Relaxed crystal structures

Y5Se7 (C2/m), relaxed in r2SCAN:
{"group": "C2/m", "cell": {"a": 13.371, "b": 3.964, "c": 12.175, "beta": 104.48}, "sites": [["Y", "2a", 0, 0, 0], ["Y", "4i", 0.2999, 0, 0.1868], ["Y", "4i", 0.1125, 0, 0.422], ["Se", "4i", 0.3407, 0, 0.9491], ["Se", "4i", 0.2585, 0, 0.6471], ["Se", "4i", 0.0403, 0, 0.7848], ["Se", "2d", 0, 0.5, 0.5]]}

YSbSe (P4/nmm), relaxed in r2SCAN:
{"group": "P4/nmm", "origin": 2, "cell": {"a": 4.139, "c": 8.897}, "sites": [["Y", "2c", 0.25, 0.25, 0.2967], ["Sb", "2a", 0.75, 0.25, 0], ["Se", "2c", 0.25, 0.25, 0.6252]]}

Y2Se (P-3m1), relaxed in r2SCAN:
{"group": "P-3m1", "cell": {"a": 3.864, "c": 6.505}, "sites": [["Y", "2d", "1/3", "2/3", 0.2814], ["Se", "1a", 0, 0, 0]]}

Y2SnSe (R-3m), relaxed in r2SCAN:
{"group": "R-3m", "cell": {"a": 4.248, "c": 21.008}, "sites": [["Y", "6c", 0, 0, 0.2511], ["Sn", "3b", 0, 0, 0.5], ["Se", "3a", 0, 0, 0]]}

YZrSe2 (R-3m), relaxed in PBEsol:
{"group": "R-3m", "cell": {"a": 3.941, "c": 19.013}, "sites": [["Y", "3a", 0, 0, 0], ["Zr", "3b", 0, 0, 0.5], ["Se", "6c", 0, 0, 0.2463]]}

YZrSe2 (R-3m), relaxed in r2SCAN:
{"group": "R-3m", "cell": {"a": 4.012, "c": 19.151}, "sites": [["Y", "3a", 0, 0, 0], ["Zr", "3b", 0, 0, 0.5], ["Se", "6c", 0, 0, 0.2469]]}

YThSe2 (R-3m), relaxed in r2SCAN:
{"group": "R-3m", "cell": {"a": 3.991, "c": 21.799}, "sites": [["Y", "3a", 0, 0, 0], ["Th", "3b", 0, 0, 0.5], ["Se", "6c", 0, 0, 0.2563]]}

Y6Se5 (C2/m), relaxed in PBEsol:
{"group": "C2/m", "cell": {"a": 6.899, "b": 11.936, "c": 6.913, "beta": 109.54}, "sites": [["Y", "4i", 0.251, 0, 0.2539], ["Y", "8j", 0.2476, 0.3337, 0.2467], ["Se", "4g", 0, 0.1653, 0], ["Se", "2c", 0, 0, 0.5], ["Se", "4h", 0, 0.3299, 0.5]]}

Y5Se4 (I4/m), relaxed in PBEsol:
{"group": "I4/m", "cell": {"a": 8.878, "c": 5.65}, "sites": [["Y", "2b", 0, 0, 0.5], ["Y", "8h", 0.2976, 0.102, 0], ["Se", "8h", 0.1985, 0.403, 0]]}

Y6Se5 (C2/m), relaxed in r2SCAN:
{"group": "C2/m", "cell": {"a": 6.985, "b": 12.095, "c": 6.985, "beta": 109.64}, "sites": [["Y", "4i", 0.2538, 0, 0.2509], ["Y", "8j", 0.2449, 0.3352, 0.2444], ["Se", "4g", 0, 0.1652, 0], ["Se", "2c", 0, 0, 0.5], ["Se", "4h", 0, 0.329, 0.5]]}
